Relaxed crystal structures

VRu2Be (Fm-3m), relaxed in r2SCAN:
{"group": "Fm-3m", "cell": {"a": 5.787}, "sites": [["V", "4a", 0, 0, 0], ["Ru", "8c", 0.25, 0.25, 0.25], ["Be", "4b", 0.5, 0.5, 0.5]]}

Ir2BeAl (P4/mmm), relaxed in r2SCAN:
{"group": "P4/mmm", "cell": {"a": 2.894, "c": 5.79}, "sites": [["Al", "1a", 0, 0, 0], ["Ir", "2h", 0.5, 0.5, 0.264], ["Be", "1b", 0, 0, 0.5]]}

Pt2BeAl (P4/mmm), relaxed in r2SCAN:
{"group": "P4/mmm", "cell": {"a": 2.795, "c": 6.572}, "sites": [["Al", "1a", 0, 0, 0], ["Pt", "2h", 0.5, 0.5, 0.2735], ["Be", "1b", 0, 0, 0.5]]}

LiPt2Be (P4/mmm), relaxed in r2SCAN:
{"group": "P4/mmm", "cell": {"a": 2.847, "c": 5.804}, "sites": [["Li", "1a", 0, 0, 0], ["Pt", "2h", 0.5, 0.5, 0.2622], ["Be", "1b", 0, 0, 0.5]]}

ScPt2Be (P4/mmm), relaxed in r2SCAN:
{"group": "P4/mmm", "cell": {"a": 2.871, "c": 6.87}, "sites": [["Sc", "1a", 0, 0, 0], ["Pt", "2h", 0.5, 0.5, 0.2918], ["Be", "1b", 0, 0, 0.5]]}

ScPt2Be (Amm2), relaxed in r2SCAN:
{"group": "Amm2", "cell": {"a": 2.9, "b": 3.376, "c": 12.308}, "sites": [["Sc", "2a", 0, 0, 0.997], ["Pt", "2b", 0.5, 0, 0.6502], ["Pt", "2b", 0.5, 0, 0.3691], ["Be", "2a", 0, 0, 0.2226]]}

HfIr2Be (Fm-3m), relaxed in r2SCAN:
{"group": "Fm-3m", "cell": {"a": 6.142}, "sites": [["Hf", "4a", 0, 0, 0], ["Ir", "8c", 0.25, 0.25, 0.25], ["Be", "4b", 0.5, 0.5, 0.5]]}

Ni2BeAl (P4/mmm), relaxed in r2SCAN:
{"group": "P4/mmm", "cell": {"a": 2.665, "c": 5.779}, "sites": [["Al", "1a", 0, 0, 0], ["Ni", "2h", 0.5, 0.5, 0.277], ["Be", "1b", 0, 0, 0.5]]}

V2BeB (Amm2), relaxed in r2SCAN:
{"group": "Amm2", "cell": {"a": 3.08, "b": 3.044, "c": 8.3}, "sites": [["V", "2a", 0, 0, 0.147], ["V", "2b", 0.5, 0, 0.8468], ["B", "2a", 0, 0, 0.4267], ["Be", "2b", 0.5, 0, 0.5597]]}
